Relaxed structures: Sc3AlO

Biaxial strain was applied to Sc3AlO in the (111) plane. Positive strain is tensile. Indices refer to the conventional cell of the ordered crystal (Pm-3m). The atoms and the rest of the lattice relaxed, so that the only stress is the imposed one.

Sc3AlO (Pm-3m), relaxed in r2SCAN (VASP):
{"group": "Pm-3m", "cell": {"a": 4.381}, "sites": [["Al", "1a", 0, 0, 0], ["O", "1b", 0.5, 0.5, 0.5], ["Sc", "3c", 0, 0.5, 0.5]]}

Sc3AlO (Pm-3m), relaxed in r2SCAN-L (VASP):
{"group": "Pm-3m", "cell": {"a": 4.365}, "sites": [["Al", "1a", 0, 0, 0], ["O", "1b", 0.5, 0.5, 0.5], ["Sc", "3c", 0, 0.5, 0.5]]}

Sc3AlO (Pm-3m), -3% biaxial strain in the (111) plane, relaxed in r2SCAN (VASP):
{"group": "R-3m", "cell": {"a": 6.009, "c": 7.732}, "sites": [["Al", "3a", 0, 0, 0], ["O", "3b", 0, 0, 0.5], ["Sc", "9e", 0, 0.5, 0]]}

Sc3AlO (Pm-3m), -3% biaxial strain in the (111) plane, relaxed in PBEsol (VASP):
{"group": "R-3m", "cell": {"a": 5.956, "c": 7.665}, "sites": [["Al", "3a", 0, 0, 0], ["O", "3b", 0, 0, 0.5], ["Sc", "9e", 0, 0.5, 0]]}

Sc3AlO (Pm-3m), -3% biaxial strain in the (111) plane, relaxed in r2SCAN-L (VASP):
{"group": "R-3m", "cell": {"a": 5.988, "c": 7.71}, "sites": [["Al", "3a", 0, 0, 0], ["O", "3b", 0, 0, 0.5], ["Sc", "9e", 0, 0.5, 0]]}

Sc3AlO (Pm-3m), -1.5% biaxial strain in the (111) plane, relaxed in r2SCAN (VASP):
{"group": "R-3m", "cell": {"a": 6.102, "c": 7.656}, "sites": [["Al", "3a", 0, 0, 0], ["O", "3b", 0, 0, 0.5], ["Sc", "9e", 0, 0.5, 0]]}

Sc3AlO (Pm-3m), -1.5% biaxial strain in the (111) plane, relaxed in PBEsol (VASP):
{"group": "R-3m", "cell": {"a": 6.048, "c": 7.59}, "sites": [["Al", "3a", 0, 0, 0], ["O", "3b", 0, 0, 0.5], ["Sc", "9e", 0, 0.5, 0]]}

Sc3AlO (Pm-3m), -1.5% biaxial strain in the (111) plane, relaxed in r2SCAN-L (VASP):
{"group": "R-3m", "cell": {"a": 6.081, "c": 7.632}, "sites": [["Al", "3a", 0, 0, 0], ["O", "3b", 0, 0, 0.5], ["Sc", "9e", 0, 0.5, 0]]}

Sc3AlO (Pm-3m), +1.5% biaxial strain in the (111) plane, relaxed in r2SCAN (VASP):
{"group": "R-3m", "cell": {"a": 6.288, "c": 7.524}, "sites": [["Al", "3a", 0, 0, 0], ["O", "3b", 0, 0, 0.5], ["Sc", "9e", 0, 0.5, 0]]}

Sc3AlO (Pm-3m), +1.5% biaxial strain in the (111) plane, relaxed in PBEsol (VASP):
{"group": "R-3m", "cell": {"a": 6.232, "c": 7.456}, "sites": [["Al", "3a", 0, 0, 0], ["O", "3b", 0, 0, 0.5], ["Sc", "9e", 0, 0.5, 0]]}

Sc3AlO (Pm-3m), +1.5% biaxial strain in the (111) plane, relaxed in r2SCAN-L (VASP):
{"group": "R-3m", "cell": {"a": 6.266, "c": 7.497}, "sites": [["Al", "3a", 0, 0, 0], ["O", "3b", 0, 0, 0.5], ["Sc", "9e", 0, 0.5, 0]]}

Sc3AlO (Pm-3m), +3% biaxial strain in the (111) plane, relaxed in r2SCAN (VASP):
{"group": "R-3m", "cell": {"a": 6.381, "c": 7.467}, "sites": [["Al", "3a", 0, 0, 0], ["O", "3b", 0, 0, 0.5], ["Sc", "9e", 0, 0.5, 0]]}

Sc3AlO (Pm-3m), +3% biaxial strain in the (111) plane, relaxed in PBEsol (VASP):
{"group": "R-3m", "cell": {"a": 6.325, "c": 7.398}, "sites": [["Al", "3a", 0, 0, 0], ["O", "3b", 0, 0, 0.5], ["Sc", "9e", 0, 0.5, 0]]}

Sc3AlO (Pm-3m), +3% biaxial strain in the (111) plane, relaxed in r2SCAN-L (VASP):
{"group": "R-3m", "cell": {"a": 6.359, "c": 7.439}, "sites": [["Al", "3a", 0, 0, 0], ["O", "3b", 0, 0, 0.5], ["Sc", "9e", 0, 0.5, 0]]}

Sc3AlO (Pm-3m), +3% biaxial strain in the (111) plane, other dimensions held, relaxed in r2SCAN (VASP):
{"group": "R-3m", "cell": {"a": 6.381, "c": 7.588}, "sites": [["Al", "3a", 0, 0, 0], ["O", "3b", 0, 0, 0.5], ["Sc", "9e", 0, 0.5, 0]]}

Sc3AlO (Pm-3m), +3% biaxial strain in the (111) plane, other dimensions held, relaxed in PBEsol (VASP):
{"group": "R-3m", "cell": {"a": 6.325, "c": 7.52}, "sites": [["Al", "3a", 0, 0, 0], ["O", "3b", 0, 0, 0.5], ["Sc", "9e", 0, 0.5, 0]]}

Sc3AlO (Pm-3m), +3% biaxial strain in the (111) plane, other dimensions held, relaxed in r2SCAN-L (VASP):
{"group": "R-3m", "cell": {"a": 6.359, "c": 7.561}, "sites": [["Al", "3a", 0, 0, 0], ["O", "3b", 0, 0, 0.5], ["Sc", "9e", 0, 0.5, 0]]}
